Relaxed crystal structures

BN (Fmm2), relaxed in r2SCAN+rVV10:
{"group": "Fmm2", "cell": {"a": 2.501, "b": 6.586, "c": 4.324}, "sites": [["B", "4a", 0, 0, 0], ["N", "4a", 0, 0, 0.3335]]}

Ti3B3N (Cmcm), relaxed in r2SCAN+rVV10:
{"group": "Cmcm", "cell": {"a": 3.173, "b": 27.465, "c": 3.011}, "sites": [["Ti", "4c", 0, 0.0478, 0.25], ["Ti", "4c", 0, 0.714, 0.25], ["Ti", "4c", 0, 0.8595, 0.25], ["B", "4c", 0, 0.4202, 0.25], ["B", "4c", 0, 0.484, 0.25], ["B", "4c", 0, 0.6135, 0.25], ["N", "4c", 0, 0.7875, 0.25]]}

MgB4 (Pnma), relaxed in LDA:
{"group": "Pnma", "cell": {"a": 5.418, "b": 4.344, "c": 7.308}, "sites": [["Mg", "4c", 0.043, 0.25, 0.1388], ["B", "4c", 0.0506, 0.25, 0.6475], ["B", "4c", 0.2203, 0.25, 0.8477], ["B", "8d", 0.1333, 0.0578, 0.4378]]}

LiSiB (F-43m), relaxed in r2SCAN+rVV10:
{"group": "F-43m", "cell": {"a": 4.987}, "sites": [["Li", "4a", 0, 0, 0], ["Si", "4b", 0.5, 0.5, 0.5], ["B", "4c", 0.25, 0.25, 0.25]]}

LiSiB (P63mc), relaxed in r2SCAN+rVV10:
{"group": "P6_3mc", "cell": {"a": 3.512, "c": 5.794}, "sites": [["Li", "2a", 0, 0, 0.23], ["Si", "2b", "1/3", "2/3", -0.0106], ["B", "2b", "1/3", "2/3", 0.3724]]}

Ti2BN (Cmcm), relaxed in r2SCAN+rVV10:
{"group": "Cmcm", "cell": {"a": 3.132, "b": 17.064, "c": 3.005}, "sites": [["Ti", "4c", 0, 0.072, 0.25], ["Ti", "4c", 0, 0.3079, 0.25], ["B", "4c", 0, 0.4718, 0.25], ["N", "4c", 0, 0.1891, 0.25]]}
